Sr2Mo3O8 (C2/m)

This crystal was modelled from Sr2Ti3O8 (C2/m; itself a constructed crystal) by replacing Ti by Mo.

How was it computed?
The geometry is from r2SCAN (VASP, 520 eV cutoff) under symmetry constraints. Values from PBEsol (VASP) follow a separate relaxation.

Computing times, on virtual CPUs of a shared Intel Xeon server
Method | k-points | One run
r2SCAN (VASP) | 6×6×7 | not given
PBEsol (VASP) | 6×6×7 | not given
rMS-RPBEl (VASP) | 6×6×7 | not given
TPSS (VASP) | 6×6×7 | not given
PBEsol+DMFT (w2dynamics) | 8×6×6 | 23 min on 8 CPUs
One run is the wall time to compute the 13-atom cell from scratch, at fixed geometry with those k-points, plus any analysis of its bands, orbitals and charges, which differs between methods. DMFT's k-points and times are for primitive cells, which can have fewer atoms, and one run covers its bands and all the iterations of its loop.

A machine-learned potential finds that this structure, once disturbed, distorts and gains at least 6 meV per atom. Optical values are for the mean permittivity over polarisations, from direct transitions, broadened by 0.1 eV or more, and lack excitons, local fields and phonons. They have a k-mesh of their own (8×8×10), which can leave them a few per cent off.

What does the calculation predict?
Property | Method and value
Formation energy (eV/atom) | r2SCAN gives −2.452, PBEsol gives −2.355
Volume per atom (Å³) | r2SCAN gives 13.31, PBEsol gives 13.08
Reflectance at 589 nm (%) | r2SCAN gives 23.7, PBEsol gives 25.1
Refractive index at 589 nm | r2SCAN gives 2.03, PBEsol gives 2.11

It has no band gap in r2SCAN, and the states at the Fermi level are mainly Mo d. In GPAW, PBEsol gives a reflectance at 589 nm of 19.0% (while in VASP it gives 25.1%). The machine-learned potential MACE-MPA-0 has no result, as it relaxes the crystal to another structure. Dynamical mean-field theory (PBEsol+DMFT in w2dynamics; U = 3.7 eV and J = 0.53 eV on Mo d; a static U of 8 eV on O p) describes the paramagnet at 600 K. Such results depend on U and J, and some true Mott insulators stay metals. The paramagnet is a semimetal, or has a gap too narrow to survive at this temperature. It has no large unscreened d moment.

Where are the atoms?
The crystal is monoclinic (C2/m). Its primitive cell in POSCAR format:
Sr2Mo3O8
1.0
6.1114 -2.9248 0.3572
6.1114 2.9248 0.3572
-1.5391 0 4.7516
O Mo Sr
8 3 2
Direct
0.1167 0.1167 0.3961
0.8833 0.8833 0.6039
0.4126 0.4126 0.576
0.5874 0.5874 0.424
0.8704 0.3326 0.886
0.1296 0.6674 0.114
0.6674 0.1296 0.114
0.3326 0.8704 0.886
0 0 0
0.7723 0.2277 0.5
0.2277 0.7723 0.5
0.2728 0.2728 0.8198
0.7272 0.7272 0.1802